Relaxed structures: amorphous SiO2/HfO2 with an oxide layer of 75% Be and 25% La

Each slab has the added oxide between SiO2 below and HfO2 above. Learned potentials melted, quenched and relaxed it. DFT then relaxed only its middle, for up to 12 steps.

A slab (Be6Hf24La2O105Si24), relaxed in r2SCAN:
161
Lattice="10.5 0 0 0 10.5 0 0 0 28" pbc="T T F"
O 4.816 9.271 5.244
O 5.303 1.534 5.37
O 2.946 6.941 5.467
O 7.318 10.379 5.455
O 1.127 8.597 5.558
O 5.71 4.229 5.671
Si 5.718 0.02 5.817
O 1.994 0.681 5.887
O 0.053 6.23 6.034
O 5.503 6.865 5.952
Si 4.252 7.87 5.96
O 3.381 3.003 6.218
O 7.854 5.862 6.17
Si 1.434 7.113 6.153
O 9.991 10.393 6.161
O 0.699 2.908 6.327
Si 5.011 2.874 6.252
O 8.59 2.023 6.445
Si 1.025 9.971 6.386
Si 8.499 0.38 6.467
Si 6.28 5.552 6.458
Si 2.096 2.129 6.643
Si 9.253 5.872 7.002
Si 9.8 2.844 7.174
O 5.594 0.103 7.441
O 3.852 8.416 7.426
O 9.397 4.352 7.541
O 5.571 2.79 7.797
O 1.685 7.072 7.772
O 1.512 9.627 7.916
O 8.112 10.235 7.91
O 6.005 5.307 8.059
O 2.183 1.842 8.248
O 9.069 6.907 8.265
Si 2.499 8.381 8.308
O 10.091 1.973 8.511
Si 6.66 10.375 8.622
Si 5.738 3.947 8.935
Si 1.002 2.009 9.313
O 6.228 8.976 9.332
O 4.286 3.743 9.739
O 9.891 8.979 9.656
Si 9.308 7.471 9.769
O 6.883 0.921 9.864
O 1.421 3.436 9.943
O 2.671 8.466 9.877
O 6.806 3.835 10.12
O 0.917 0.758 10.303
Si 2.849 4.074 10.427
O 2.756 5.644 10.544
O 7.902 7.468 10.608
O 10.335 6.619 10.7
Si 10.411 10.067 10.744
Si 6.566 8.376 10.796
Be 7.832 4.239 11.191
Si 7.53 0.578 11.334
O 9.365 4.255 11.289
O 9.116 0.262 11.378
O 5.345 7.488 11.362
Si 2.412 8.942 11.392
O 0.861 9.235 11.761
O 6.802 9.67 11.792
O 3.472 10.027 11.802
Si 10.169 5.496 11.863
O 2.917 3.4 11.957
Be 2.565 5.992 11.994
O 7.326 1.819 12.329
O 2.761 7.59 12.309
O 7.155 4.799 12.53
O 1.18 5.242 12.573
La 5.185 3.42 12.722
Si 4.415 7.335 12.679
Be 1.665 3.68 12.844
Be 4.334 10.092 13.023
O 4.108 5.794 13.056
O 9.406 6.101 13.212
O 4.648 0.954 13.602
Si 7.824 5.789 13.651
O 7.08 7.223 13.67
O 4.719 8.608 13.679
Be 7.779 2.248 13.751
O 1.028 2.873 13.905
O 6.493 2.565 14.532
O 8.945 2.618 14.673
O 1.046 9.002 14.896
La 0.931 6.768 14.959
Si 10.488 2.919 15.116
O 7.771 5.081 15.08
Hf 6.255 8.19 15.202
O 4.286 3.495 15.299
Hf 4.83 1.453 15.466
O 0.118 4.391 15.871
O 5.191 6.835 16.009
O 5.857 10.085 15.99
O 0.265 1.713 16.223
Hf 7.234 3.504 16.239
O 2.978 0.924 16.363
Hf 1.144 10.201 16.363
O 2.722 6.377 16.502
Hf 4.247 5.007 16.615
O 7.631 7.779 16.565
O 10.098 6.827 16.836
O 6.156 1.884 16.994
O 6.173 4.835 17.239
O 9.775 9.989 17.245
O 8.76 3.335 17.55
O 1.706 8.824 17.654
Hf 10.002 5 17.76
O 3.197 3.78 17.901
Hf 9.188 8.236 18.018
Hf 6.19 10.459 18.015
Hf 9.766 1.645 18.138
Hf 6.361 6.97 18.087
O 4.863 8.587 18.101
Hf 2.77 1.844 18.185
Hf 3.089 7.592 18.17
O 0.761 3.363 18.436
O 1.108 0.777 18.625
Be 1.949 4.381 18.645
O 4.466 6.048 18.629
O 8.249 6.09 18.609
O 4.41 0.757 18.678
O 7.994 0.825 18.665
O 1.231 5.79 18.691
O 7.436 8.807 18.658
O 2.749 2.045 20.283
O 6.245 2.041 20.284
O 9.749 2.04 20.289
O 2.751 7.295 20.291
O 6.247 7.291 20.293
O 9.746 7.291 20.293
O 2.744 4.768 20.485
O 6.245 4.767 20.485
O 9.75 4.764 20.484
O 2.745 10.019 20.488
O 6.248 10.014 20.483
O 9.746 10.015 20.48
Hf 0.995 0.631 20.77
Hf 4.498 0.629 20.771
Hf 7.996 0.63 20.77
Hf 0.997 5.879 20.778
Hf 4.495 5.881 20.778
Hf 7.998 5.881 20.775
Hf 2.746 3.292 21.87
Hf 6.245 3.294 21.868
Hf 9.747 3.294 21.871
Hf 2.746 8.545 21.875
Hf 6.247 8.543 21.875
Hf 9.747 8.547 21.872
O 1.004 1.999 22.243
O 4.498 1.999 22.242
O 7.989 2.002 22.24
O 1.003 7.251 22.247
O 7.998 7.251 22.248
O 0.995 4.439 22.303
O 4.492 4.439 22.299
O 7.998 4.441 22.295
O 4.497 7.248 22.253
O 0.992 9.692 22.297
O 4.498 9.688 22.296
O 7.997 9.692 22.296

A slab (Be6Hf24La2O105Si24), relaxed in r2SCAN:
161
Lattice="10.5 0 0 0 10.5 0 0 0 28" pbc="T T F"
O 5.42 7.312 5.249
O 3.835 1.949 5.25
O 4.566 9.791 5.332
O 7.179 9.641 5.41
O 4.214 4.76 5.497
O 2.009 0.063 5.684
O 0.617 8.298 5.74
O 9.753 10.49 5.742
O 2.869 7.014 5.788
Si 5.799 8.831 5.815
Si 3.579 0.453 5.893
O 0.619 5.64 5.876
Si 4.319 6.324 5.992
O 7.817 1.751 6.099
Si 3.627 3.347 6.096
Si 8.202 0.136 6.222
Si 0.658 9.84 6.238
O 2.006 3.444 6.274
Si 1.352 7.005 6.336
O 9.778 3.491 6.384
Si 0.667 4.243 6.706
Si 8.435 2.931 7.084
O 5.976 8.555 7.408
O 3.978 0.544 7.471
O 4.425 3.103 7.492
O 7.401 4.099 7.607
O 4.625 6.351 7.595
O 0.725 9.852 7.847
O 8.092 10.269 7.817
O 1.272 7.04 7.97
Si 4.677 1.736 8.33
O 0.771 4.534 8.305
Si 5.634 7.336 8.421
O 8.822 2.155 8.451
O 6.238 1.427 8.654
Si 7.788 0.97 8.865
O 6.863 6.361 8.871
Si 1.222 8.763 8.903
Si 7.024 4.768 9.138
Si 1.159 5.809 9.231
O 2.728 8.704 9.377
O 3.687 1.85 9.596
O 5.612 4.219 9.757
O 4.989 7.786 9.789
O 2.567 6.21 9.949
O 0.189 8.601 10.047
O 10.444 6.098 10.189
O 7.866 0.242 10.287
Si 3.476 7.547 10.345
O 8.074 4.665 10.391
O 8.372 7.698 10.773
Si 9.903 7.475 10.949
Si 3.11 1.985 11.122
Si 5.107 4.304 11.343
O 10.207 0.555 11.485
O 1.612 2.336 11.468
O 4.506 5.801 11.621
O 3.417 0.488 11.701
Si 8.648 0.459 11.733
O 4.05 3.164 11.732
O 3.738 8.329 11.735
La 6.578 8.237 12.014
Si 7.851 4.716 12.051
Be 0.471 1.639 12.239
O 7.998 1.813 12.293
O 6.41 3.959 12.251
O 0.037 7.472 12.43
Si 3.352 9.689 12.611
O 7.455 6.152 12.778
O 8.18 9.764 12.752
O 9.083 4.161 12.919
Be 3.843 6.128 13.049
O 1.893 9.276 13.147
O 2.361 6.548 13.167
Si 1.34 7.759 13.4
O 4.542 9.811 13.665
O 10.454 1.871 13.754
Hf 8.406 2.381 14.126
O 4.86 6.065 14.184
O 6.78 8.325 14.358
Be 7.809 9.658 14.369
O 7.067 0.736 14.688
Hf 6.937 6.389 14.797
La 10.36 5.326 14.915
O 0.772 7.66 14.895
Be 0.08 1.141 15.128
O 7.816 4.076 15.183
Hf 5.202 0.155 15.359
O 8.778 6.647 15.397
O 3.266 4.375 15.527
Be 4.486 5.338 15.48
O 8.813 9.605 15.585
O 0.956 0.013 15.756
O 3.911 1.677 15.761
O 9.301 1.712 15.891
Si 3.219 3.047 16.421
O 5.783 5.618 16.441
Hf 10.427 8.794 16.418
O 3.913 9.571 16.54
O 1.749 2.383 16.821
O 6.38 9.818 16.819
O 6.571 2.186 16.925
Hf 8.054 0.503 17.13
O 9.972 4.251 17.065
Hf 2.42 0.206 17.224
Hf 7.859 3.788 17.211
O 0.15 7.001 17.41
O 3.943 3.385 17.819
O 1.394 9.15 17.975
O 9.496 9.936 18.045
O 8.072 5.66 18.069
O 8.842 2.314 18.29
Hf 0.303 2.623 18.341
O 4.41 7.47 18.292
Hf 5.885 6.176 18.437
Hf 5.213 9.301 18.402
Hf 10.003 5.707 18.546
O 4.041 0.603 18.572
Hf 5.358 2.213 18.559
O 1.17 0.854 18.946
O 6.421 4.076 18.892
Be 0.304 9.918 18.912
O 6.71 0.615 18.983
O 1.054 4.323 19.023
O 6.786 7.875 18.978
O 0.185 2.509 20.595
O 5.431 2.525 20.594
O 0.189 6.012 20.596
O 5.434 6.015 20.594
O 0.182 9.518 20.59
O 5.433 9.513 20.587
O 2.71 2.519 20.793
O 7.959 2.519 20.789
O 2.712 6.016 20.79
O 7.964 6.013 20.783
O 2.71 9.518 20.782
O 7.956 9.514 20.793
Hf 1.594 0.767 21.076
Hf 6.847 0.767 21.076
Hf 1.597 4.267 21.081
Hf 6.843 4.267 21.079
Hf 1.597 7.767 21.074
Hf 6.846 7.762 21.075
Hf 4.181 2.518 22.18
Hf 9.431 2.514 22.177
Hf 4.182 6.017 22.179
Hf 9.43 6.013 22.177
Hf 4.18 9.516 22.17
Hf 9.433 9.514 22.175
O 0.224 0.762 22.549
O 5.473 0.768 22.542
O 0.224 7.769 22.543
O 5.474 7.767 22.546
O 3.033 0.765 22.601
O 8.284 0.767 22.603
O 0.223 4.262 22.551
O 3.033 4.27 22.611
O 5.474 4.27 22.554
O 8.283 4.267 22.605
O 3.033 7.771 22.6
O 8.284 7.76 22.603

A slab (Be6Hf24La2O105Si24), relaxed in r2SCAN:
161
Lattice="10.5 0 0 0 10.5 0 0 0 28" pbc="T T F"
O 3.696 0.195 5.27
O 1.957 2.213 5.308
O 0.95 10.071 5.357
O 6.264 9.827 5.47
O 7.103 7.134 5.643
Si 2.177 0.62 5.73
O 6.562 4.452 5.738
O 9.173 5.46 5.734
O 8.821 9.131 5.653
O 1.336 4.87 5.824
O 0.394 7.495 5.985
Si 5.102 0.3 6.126
O 3.919 3.954 6.082
Si 7.304 8.705 6.098
Si 10.387 9.056 6.141
O 5.554 1.892 6.246
Si 2.313 3.588 6.174
Si 7.601 5.665 6.18
Si 0.138 5.901 6.335
Si 5.445 3.518 6.54
O 2.238 0.575 7.338
O 4.855 10.169 7.611
O 2.057 3.175 7.721
O 6.982 8.707 7.712
O 10.259 9.547 7.684
O 7.612 5.646 7.803
O 0.058 5.784 7.949
O 5.776 3.847 8.13
Si 1.889 1.726 8.406
O 4.657 7.613 8.516
Si 5.565 8.991 8.476
O 0.335 1.472 8.802
Si 6.919 4.729 8.934
O 2.537 5.946 8.854
Si 10.296 10.442 9.012
Si 0.962 5.756 9.278
O 8.693 0.033 9.457
Si 3.465 7.135 9.489
O 2.581 8.513 9.543
O 2.868 1.825 9.701
O 7.703 3.563 9.743
O 6.129 9.615 9.878
O 0.657 4.381 10.091
O 6.415 5.817 10.05
O 8.104 7.914 10.133
O 0.598 7.031 10.233
Si 7.734 9.48 10.262
O 0.471 9.757 10.3
Si 1.347 8.436 10.582
O 3.822 6.726 10.998
Si 7.42 6.69 10.986
Si 3.183 2.259 11.231
O 8.581 5.64 11.429
La 7.672 2.477 11.613
O 4.39 3.331 11.586
Si 0.536 3.845 11.623
O 7.838 9.98 11.812
O 3.678 0.874 11.902
O 1.86 2.925 11.892
O 1.905 8.531 12.101
O 9.807 2.921 12.15
O 6.718 7.366 12.286
O 0.407 5.15 12.576
O 9.765 7.63 12.615
Si 9.532 6.053 12.708
O 4.637 8.992 12.702
Hf 3.398 7.29 12.855
Si 4.428 0.057 13.071
Si 4.721 3.915 13.112
O 6.361 3.958 13.19
Hf 6.914 9.066 13.307
O 5.971 0.424 13.417
O 10.086 0.62 13.54
O 3.984 5.332 13.459
La 0.259 9.068 13.878
O 8.687 5.672 14.016
O 1.68 6.871 14.09
O 4.281 2.76 14.173
O 3.45 0.231 14.394
Hf 10.404 2.166 14.545
O 4.224 7.596 14.749
O 8.301 8.744 14.775
O 1.837 2.343 14.854
Si 3.324 1.779 15.041
Hf 7.25 4.708 14.987
O 8.684 3.134 15.068
Be 4.254 5.997 15.066
O 5.509 5.362 15.541
Si 1.653 6.786 15.692
Be 3.571 8.549 15.736
O 1.97 8.383 16.057
O 2.93 5.88 16.202
O 10.253 1.229 16.353
O 0.214 6.544 16.442
O 7.811 6.111 16.475
O 3.79 1.619 16.563
Hf 8.562 7.97 16.68
O 7.372 1.125 16.789
O 6.854 3.673 16.949
Hf 8.667 2.698 17.108
O 4.027 8.967 17.128
O 0.116 3.661 17.154
O 6.866 8.7 17.206
Be 2.409 8.564 17.675
Be 5.59 3.132 17.781
O 9.291 9.537 17.843
Be 1.404 3.274 17.929
Be 5.407 8.528 17.89
Hf 3.867 0.441 18.214
Hf 0.252 0.453 18.173
Hf 10.397 5.44 18.225
Hf 6.973 5.479 18.206
Hf 3.539 5.741 18.235
O 1.971 9.943 18.214
Hf 7.365 10.487 18.281
O 5.106 4.49 18.36
O 8.687 4.36 18.521
O 1.9 4.624 18.492
O 1.765 1.944 18.606
O 8.9 6.945 18.599
O 5.36 7.045 18.569
O 2.172 7.291 18.587
O 5.351 1.908 18.669
O 8.989 1.544 18.754
O 5.463 9.849 18.796
O 0.155 0.655 20.313
O 3.652 0.656 20.311
O 7.156 0.656 20.312
O 0.156 5.905 20.31
O 3.659 5.907 20.312
O 7.161 5.906 20.308
O 0.159 3.184 20.51
O 3.66 3.183 20.512
O 7.162 3.185 20.509
O 0.159 8.433 20.506
O 3.659 8.435 20.506
O 7.158 8.434 20.503
Hf 1.908 2.072 20.797
Hf 5.412 2.074 20.796
Hf 8.909 2.071 20.798
Hf 1.909 7.323 20.793
Hf 5.408 7.322 20.791
Hf 8.909 7.322 20.791
Hf 0.159 4.658 21.898
Hf 3.66 4.658 21.898
Hf 7.162 4.661 21.896
Hf 0.157 9.908 21.896
Hf 3.658 9.909 21.896
Hf 7.157 9.906 21.895
O 1.906 0.703 22.27
O 5.406 0.704 22.268
O 8.907 0.705 22.273
O 1.909 3.511 22.325
O 5.413 3.514 22.322
O 8.91 3.515 22.322
O 1.91 5.953 22.266
O 5.412 5.954 22.265
O 8.909 5.957 22.269
O 1.908 8.763 22.318
O 5.409 8.762 22.319
O 8.906 8.763 22.315

A slab (Be6Hf24La2O105Si24), relaxed in r2SCAN:
161
Lattice="10.5 0 0 0 10.5 0 0 0 28" pbc="T T F"
O 8.274 3.358 5.206
O 6.327 1.685 5.288
O 5.627 4.313 5.522
O 10.084 5.055 5.615
O 4.597 10.316 5.648
O 1.891 0.118 5.747
Si 6.782 3.162 5.778
O 0.167 2.249 5.921
O 9.786 10.264 6.047
Si 9.652 3.538 6.062
O 1.067 7.062 6.068
O 9.02 7.674 6.088
O 7.184 9.766 6.15
Si 5.993 0.391 6.215
O 3.271 8.268 6.287
Si 0.534 0.724 6.45
O 3.303 5.57 6.363
Si 10.114 6.482 6.426
Si 3.222 9.884 6.368
Si 8.67 9.215 6.578
Si 4.653 4.762 6.787
Si 2.508 6.942 6.78
O 6.888 3.154 7.406
O 4.352 3.371 7.624
O 9.363 3.619 7.645
O 5.704 0.952 7.739
O 5.41 5.811 7.753
O 3.261 10.345 7.92
O 9.987 6.098 8.018
O 0.81 0.624 8.079
Si 5.638 2.513 8.212
O 8.748 9.251 8.2
O 2.224 7.022 8.372
Si 9.175 4.836 8.684
O 6.569 7.898 8.698
O 7.698 5.417 8.948
Si 2.168 0.381 8.969
Si 6.348 6.304 8.953
Si 7.742 8.807 9.345
O 5.833 2.663 9.78
Si 1.934 7.711 9.808
O 1.644 9.407 9.885
O 2.537 1.48 10.029
O 7.062 10.156 9.951
O 10.003 4.625 10.059
O 5.617 6.36 10.415
O 8.436 7.984 10.542
O 0.773 6.921 10.594
O 3.305 7.601 10.619
O 8.176 2.455 11.139
O 2.09 4.728 11.057
Si 0.594 5.318 11.079
Si 6.604 2.532 11.208
Si 4.742 7.442 11.252
Si 6.465 10.082 11.437
O 0.452 2.294 11.508
O 5.23 9.013 11.49
Be 1.014 9.759 11.549
Si 1.917 1.693 11.581
O 5.982 1.069 11.898
Be 9.492 2.405 11.953
O 10.196 9.305 12.016
Be 3.017 4.135 12.054
Si 8.844 8.477 12.067
O 5.874 3.544 12.222
O 1.914 0.238 12.271
O 3.099 2.577 12.303
O 7.543 9.452 12.453
O 10.488 5.182 12.578
O 4.67 6.978 12.781
O 8.85 7.271 13.106
O 3.615 4.651 13.427
O 9.274 2.318 13.534
Hf 4.921 2.472 13.645
Be 4.599 5.805 13.76
O 4.231 0.631 14.287
Hf 9.801 5.994 14.293
La 4.942 8.775 14.343
O 2.572 9.088 14.361
Si 8.187 1.766 14.633
O 6.699 2.364 14.601
O 1.611 6.162 14.647
O 8.06 0.141 14.652
O 1.371 2.207 14.698
Be 10.311 2.696 14.794
Hf 2.154 4.197 14.937
Hf 2.41 0.547 15.133
O 5.256 6.23 15.077
O 4.05 3.135 15.346
O 0.085 4.216 15.27
O 8.179 5.393 15.422
O 7.177 8.232 15.406
O 10.151 7.625 15.619
Hf 1.719 7.874 15.655
O 9.164 2.151 15.893
Si 7.597 9.718 15.881
Hf 6.738 6.431 16.391
O 3.553 7.992 16.517
O 1.282 9.786 16.524
O 6.219 10.345 16.486
O 2.565 4.449 16.864
O 2.935 1.169 17.022
O 8.812 9.72 16.979
Hf 4.433 3.348 17.304
La 9.111 3.983 17.405
Hf 9.788 7.94 17.573
O 5.765 4.925 17.677
O 1.139 7.012 17.673
O 5.818 7.878 17.75
O 8.44 6.596 17.771
Si 4.244 7.9 17.962
O 5.224 1.873 18.244
Hf 1.708 0.185 18.298
Hf 5.611 0 18.386
O 0.291 1.463 18.383
O 7.982 2.224 18.41
Hf 1.969 5.409 18.541
Hf 8.974 0.614 18.592
O 3.803 6.619 18.828
O 3.833 9.337 18.783
O 0.375 4.344 18.935
Be 4.92 5.427 19.015
O 0.128 9.334 18.961
O 3.746 4.194 19.057
O 7.322 9.832 19.064
O 2 0.153 20.626
O 5.501 0.157 20.627
O 8.992 0.158 20.627
O 2 5.405 20.631
O 5.502 5.409 20.632
O 8.993 5.409 20.633
O 2.003 2.878 20.821
O 5.505 2.88 20.827
O 9.003 2.882 20.825
O 2.002 8.127 20.823
O 5.503 8.13 20.827
O 9.001 8.13 20.825
Hf 0.253 3.993 21.113
Hf 3.753 3.994 21.113
Hf 7.253 3.998 21.116
Hf 0.253 9.242 21.109
Hf 3.754 9.243 21.11
Hf 7.252 9.247 21.113
Hf 2.003 1.406 22.209
Hf 5.504 1.407 22.212
Hf 9.002 1.409 22.211
Hf 2.003 6.657 22.213
Hf 5.504 6.658 22.217
Hf 9.001 6.659 22.216
O 0.25 0.112 22.578
O 3.752 0.112 22.581
O 7.251 0.114 22.589
O 0.254 2.554 22.638
O 3.752 2.553 22.639
O 7.254 2.555 22.639
O 0.251 5.363 22.584
O 3.753 5.363 22.586
O 7.25 5.365 22.594
O 0.253 7.805 22.639
O 3.752 7.805 22.64
O 7.254 7.806 22.641

A slab (Be6Hf24La2O105Si24), relaxed in r2SCAN:
161
Lattice="10.5 0 0 0 10.5 0 0 0 28" pbc="T T F"
O 10.432 10.447 5.064
O 2.629 0.649 5.165
O 0.204 5.222 5.162
O 7.85 9.579 5.188
O 0.784 2.546 5.343
O 2.8 4.302 5.282
O 5.471 4.987 5.394
O 8.093 5.905 5.353
O 6.049 7.687 5.547
O 9.876 7.841 5.516
Si 1.084 0.961 5.646
O 5.212 10.276 5.561
Si 1.238 4.073 5.744
Si 9.383 9.387 5.757
O 4.524 2.376 5.878
Si 6.55 6.152 5.86
Si 9.622 6.257 5.863
Si 6.425 9.243 5.945
Si 4.026 0.804 6.034
Si 4.257 4.004 5.977
O 1.032 0.646 7.234
O 1.184 4.244 7.355
O 9.28 9.691 7.363
O 4.113 4.438 7.535
O 6.723 6.075 7.455
O 9.85 6.064 7.481
O 6.734 9.429 7.548
O 3.598 0.367 7.567
Si 8.024 10.09 8.311
Si 2.177 0.593 8.356
O 7.815 1.216 8.401
Si 0.467 5.274 8.375
O 5.628 2.714 8.681
Si 4.669 3.98 8.987
Si 6.374 6.382 8.991
O 1.484 6.296 9.066
O 5.503 7.733 9.182
O 1.899 9.764 9.238
O 2.075 1.808 9.391
Si 7.032 2.256 9.414
O 10.416 4.268 9.478
O 7.94 3.623 9.616
O 5.536 5.168 9.627
O 8.058 9.469 9.799
O 7.67 6.506 9.965
O 3.544 3.714 10.144
Si 9.266 3.856 10.491
Si 4.671 8.001 10.538
Si 1.953 6.617 10.586
O 3.523 6.881 10.583
Si 2.747 2.41 10.716
O 4.154 9.492 10.731
Si 1.362 9.552 10.744
O 6.804 1.686 10.85
O 10.349 10.133 10.82
O 1.22 7.98 11.042
Si 8.937 9.463 11.138
O 3.874 1.562 11.527
O 9.621 2.688 11.475
O 9.306 5.283 11.497
Si 8.223 6.55 11.465
O 1.548 5.498 11.65
O 9.002 7.939 11.696
O 5.614 7.695 11.816
O 1.703 2.748 11.913
O 2.143 10.303 11.932
Si 3.973 10.471 12.071
Be 6.764 1.028 12.171
Be 0.293 2.215 12.282
Be 0.215 5.527 12.308
O 8.326 10.384 12.335
O 5.621 0.069 12.493
O 7.337 6.252 12.794
Si 5.816 6.784 13.116
O 4.78 5.59 13.43
Si 8.846 0.766 13.647
O 10.344 1.463 13.588
La 3.436 3.595 13.552
O 3.665 9.927 13.644
O 7.476 1.646 13.702
O 0.106 5.868 13.776
Be 2.227 9.529 14.016
O 5.038 2.277 14.29
O 1.697 8.099 14.399
O 5.575 7.642 14.487
Be 1.338 6.574 14.599
O 8.015 4.305 14.723
La 5.72 10.247 14.761
O 2.51 5.479 14.919
O 9.16 10.373 14.939
Be 0.095 0.618 15.13
Hf 9.277 5.663 15.225
Hf 6.567 3.062 15.266
O 1.571 10.373 15.261
Hf 4.298 6.333 15.512
O 2.267 2.909 15.571
O 8.334 7.28 15.691
O 5.032 4.457 15.81
O 0.707 6.604 16.202
O 6.718 1.413 16.386
Hf 1.355 8.563 16.409
O 0.179 1.345 16.564
O 3.306 7.967 16.644
O 10.045 4.424 16.725
Hf 1.653 4.484 16.677
O 4.127 0.299 16.752
Hf 2.343 1.319 16.848
O 6.358 9.013 16.876
O 5.447 6.526 17.291
O 10.02 9.002 17.313
O 6.994 3.911 17.379
Hf 8.184 8.155 17.392
O 3.145 5.397 17.55
Hf 5.057 4.582 17.929
Hf 4.855 8.358 17.936
Hf 5.575 1.042 17.954
O 4.488 2.671 18.097
O 1.737 10.131 18.079
Hf 9.951 0.533 18.163
O 1.863 2.879 18.167
Hf 8.737 4.156 18.201
O 8.05 10.178 18.388
O 8.309 6.382 18.464
O 9.071 2.306 18.653
O 5.152 9.899 19.158
O 6.058 7.786 19.63
O 0.714 4.846 19.811
O 5.944 4.881 19.793
O 0.644 0.991 19.878
O 0.812 8.114 19.948
O 3.24 8.222 19.937
O 6.052 1.257 19.994
O 3.318 4.76 19.996
O 3.258 1.104 20.082
Hf 2.417 2.968 20.224
Hf 2.211 6.423 20.242
Hf 7.244 9.917 20.23
O 8.513 4.461 20.286
Hf 2.129 9.919 20.306
Hf 7.454 6.287 20.413
O 8.489 8.313 20.457
O 8.563 0.829 20.882
Hf 7.365 2.766 21.372
Hf 4.728 8.195 21.351
Hf 10.091 4.646 21.47
Hf 4.847 4.896 21.505
Hf 10.15 7.988 21.508
Hf 4.779 1.009 21.604
Hf 10.325 1.309 21.603
O 1.088 2.972 21.749
O 4.004 2.973 21.674
O 0.897 6.398 21.812
O 3.584 6.513 21.84
O 6.076 6.725 21.787
O 6.023 9.732 21.799
O 8.957 6.338 21.931
O 3.473 9.855 21.913
O 0.496 9.883 21.956
O 9.175 2.918 22.312
O 6.536 4.252 22.291
O 6.305 1.699 22.611

A slab (Be6Hf24La2O105Si24), relaxed in r2SCAN:
161
Lattice="10.5 0 0 0 10.5 0 0 0 28" pbc="T T F"
O 8.019 7.15 5.16
O 6.321 9.27 5.265
O 5.318 6.712 5.412
O 8.17 0.663 5.615
O 4.869 4.063 5.553
Si 6.573 7.713 5.738
O 5.598 1.404 5.787
O 0.346 6.641 5.807
O 3.066 2.214 5.965
Si 6.651 0.181 6.052
O 2.818 5.676 6.058
O 0.367 1.914 6.203
Si 4.449 5.534 6.152
Si 9.285 6.987 6.198
Si 4.62 2.615 6.285
O 8.524 3.012 6.384
Si 9.27 1.555 6.48
O 1.88 10.378 6.53
Si 1.857 1.486 6.762
Si 1.638 6.504 6.809
O 9.398 8.479 6.851
O 8.886 5.684 7.081
O 2.342 7.92 7.129
O 6.735 7.722 7.358
Si 8.494 4.187 7.497
O 6.513 10.289 7.65
O 4.791 5.529 7.748
O 9.37 0.597 7.803
Si 1.972 9.331 7.764
O 4.869 2.918 7.886
Si 9.541 9.507 8.107
O 7.057 4.287 8.197
O 1.124 5.967 8.275
O 2.27 1.735 8.35
O 9.59 3.572 8.525
Si 5.484 4.293 8.542
Si 6.81 8.898 8.467
O 0.569 9.319 8.6
O 3.149 9.835 8.756
O 8.335 9.055 9.066
Si 2.888 0.757 9.506
O 5.926 8.607 9.759
Si 1.29 5.959 9.899
Si 10.169 3.543 10.01
O 4.267 1.366 10.086
O 5.09 3.989 10.119
O 1.042 4.357 10.262
O 10.224 2.015 10.369
O 7.636 6.672 10.439
O 2.622 6.561 10.499
O 10.381 6.661 10.452
O 1.83 0.521 10.714
Si 4.702 2.633 10.989
O 9.058 4.398 11.006
Si 9.002 6.168 11.093
Si 6.585 7.839 11.055
Si 0.356 0.864 11.32
Be 3.652 7.073 11.528
O 5.287 7.031 11.634
O 9.782 10.264 11.589
O 6.01 2.278 11.881
O 3.421 2.849 11.998
O 7.464 8.757 12.008
Be 8.697 9.592 12.493
O 0.814 1.832 12.642
O 8.636 2.506 12.709
O 8.87 6.003 12.699
Si 8.787 4.326 12.828
O 3.29 7.296 13.009
Si 2.396 2.181 13.096
Si 7.025 2.519 13.123
O 7.158 4.209 13.299
O 0.95 8.631 13.533
Be 10.029 2.345 13.681
O 10.14 4.002 13.698
O 2.907 0.813 13.758
La 5.221 5.961 13.872
Be 1.018 4.667 14.015
Si 2.012 7.537 14.01
O 9.014 9.707 14.023
O 2.139 3.459 14.102
O 1.358 6.077 14.207
O 6.706 1.721 14.431
Be 10.16 8.691 14.36
O 9.939 1.577 15.002
Be 9.086 0.262 15.108
O 6.367 7.096 15.176
O 2.782 8.243 15.389
Hf 3.09 0.035 15.588
O 3.587 5.475 15.694
O 10.096 7.957 15.678
O 3.971 1.953 15.826
Hf 2.973 3.59 16.068
O 8.674 0.219 16.68
O 1.504 0.442 16.741
La 6.379 1.65 16.706
O 1.075 3.422 16.665
O 4.736 10.192 16.676
O 5.728 4.731 16.813
O 8.406 2.862 17.014
O 8.511 5.559 17.021
Hf 6.703 6.585 17.023
Hf 10.147 1.943 17.052
Hf 3.161 6.927 17.094
O 1.302 6.11 17.23
Hf 9.924 7.051 17.311
O 5.058 7.616 17.759
O 7.985 8.019 17.752
O 3.229 3.532 18.089
O 2.77 8.63 18.119
O 10.378 8.651 18.501
Hf 4.713 9.503 18.536
Hf 8.542 9.754 18.457
Hf 8.352 4.206 18.554
Hf 5.053 4.338 18.645
Hf 1.29 4.543 18.553
Hf 1.423 10.001 18.573
O 10.206 3.254 18.741
O 6.522 3.023 18.8
O 6.603 10.496 18.776
O 10.156 0.663 18.887
O 3.235 5.851 18.974
O 3.239 0.415 19.075
O 6.682 5.69 19.054
O 10.114 5.743 19.091
O 1.421 4.583 20.677
O 4.916 4.584 20.68
O 8.425 4.587 20.68
O 1.416 9.834 20.672
O 4.926 9.835 20.673
O 8.42 9.836 20.672
O 1.425 1.862 20.86
O 4.919 1.863 20.866
O 8.422 1.862 20.866
O 1.422 7.108 20.87
O 4.921 7.11 20.868
O 8.419 7.111 20.868
Hf 3.171 0.744 21.151
Hf 6.67 0.745 21.154
Hf 10.172 0.743 21.153
Hf 3.171 5.991 21.163
Hf 6.67 5.995 21.16
Hf 10.17 5.992 21.163
Hf 1.423 3.327 22.259
Hf 4.92 3.327 22.261
Hf 8.424 3.327 22.259
Hf 1.421 8.578 22.257
Hf 4.922 8.579 22.257
Hf 8.421 8.582 22.257
O 3.166 4.618 22.636
O 6.671 4.621 22.631
O 10.175 4.62 22.637
O 3.168 9.868 22.619
O 6.673 9.874 22.629
O 10.17 9.872 22.628
O 3.171 2.174 22.686
O 6.67 2.181 22.682
O 10.174 2.178 22.679
O 3.173 7.428 22.689
O 6.669 7.431 22.686
O 10.169 7.43 22.685
